Relaxed structures from a DFT study of the aqueous cleavage of the Zn-O bond of Zn(OH)(H2O)2-OSn(OH)3 (a cluster model of an oxide of In, Ga, Zn or Sn, such as IGZO or ITO) by F⁻; 3 further explicit waters

They can include metastable forms and fragments. Learned potentials proposed many of the starting structures.

The reactants' complex (1 F, 14 H, 10 O, 1 Sn and 1 Zn atoms, charge -1, singlet), relaxed in B3LYP-D4 in a continuum of water:
27
pbc="F F F"
O -2.137 -1.119 -1.019
Sn -0.645 -2.487 -0.916
O -0.163 -3.587 -2.522
O 0.534 -2.308 0.718
O 0.616 -1.009 -1.729
Zn 0.882 0.785 -0.892
O 1.928 2.241 -1.539
O -1.076 1.276 -0.537
O -1.799 -3.999 -0.168
F 1.143 1.848 2.609
O 2.119 3.643 0.831
O -1.327 2.107 1.986
O 1.657 0.117 0.858
H -2.955 -1.457 -0.62
H -0.618 -4.443 -2.491
H 0.217 -2.87 1.443
H 1.434 2.752 -2.196
H 0.595 -1 -2.698
H -0.368 2.048 2.282
H 2.055 3.171 -0.038
H -2.162 -3.762 0.7
H -1.222 1.598 0.398
H 1.442 0.742 1.625
H 1.766 3.001 1.492
H -1.561 3.045 2.046
H 1.249 -0.772 1.023
H -1.604 0.437 -0.646

The products' complex (1 F, 14 H, 10 O, 1 Sn and 1 Zn atoms, charge -1, singlet), relaxed in B3LYP-D4 in a continuum of water:
27
pbc="F F F"
O 0.483 0.368 3.098
Sn 1.071 -0.446 1.28
O -0.854 -1.215 0.953
O 0.502 1.345 0.276
O 1.494 -1.404 -0.537
Zn -1.341 -0.15 -2.487
O -2.368 -0.107 -0.771
O -0.177 -1.79 -2.382
O 2.971 0.396 1.3
F -2.355 -0.005 -4.066
O 1.695 -2.152 2.277
O -1.993 2.312 0.402
O 0.033 1.316 -2.234
H 0.069 1.232 2.95
H -1.326 -1.245 1.799
H 1.161 2.029 0.471
H 0.297 1.336 -1.239
H 0.518 -1.66 -1.614
H -0.655 -2.611 -2.192
H -2.415 0.817 -0.412
H 3.559 -0.165 1.827
H 1.602 -2.024 3.233
H -1.786 -0.588 -0.067
H -2.319 2.311 1.314
H -1.044 2.008 0.46
H 2.328 -1.076 -0.904
H 0.85 1.171 -2.736

An intermediate (1 F, 14 H, 10 O, 1 Sn and 1 Zn atoms, charge -1, singlet), relaxed in B3LYP-D4 in a continuum of water:
27
pbc="F F F"
O 2.583 0.539 2.495
Sn 0.782 0.351 1.503
O 0.82 2.378 1.004
O 1.747 -0.012 -0.323
O -1.114 0.262 0.496
Zn -1.426 0.641 -1.446
O -0.773 2.661 -1.04
O -2.03 -1.457 -1.641
O -0.236 0.672 3.276
F -2.922 1.208 -2.495
O 0.704 -1.725 1.698
O -0.145 -2.972 -0.484
O 0.358 0.267 -2.436
H 2.887 -0.334 2.786
H 0.502 2.908 1.751
H 2.568 0.5 -0.362
H 0.991 0.134 -1.635
H -2.15 -1.749 -2.557
H -1.327 -2.05 -1.251
H -0.288 3.065 -1.775
H -1.185 0.743 3.093
H 0.18 -1.965 2.478
H -0.127 2.627 -0.26
H 0.176 -2.504 0.346
H 0.638 -3.04 -1.051
H -1.553 -0.566 0.74
H 0.34 -0.58 -2.908
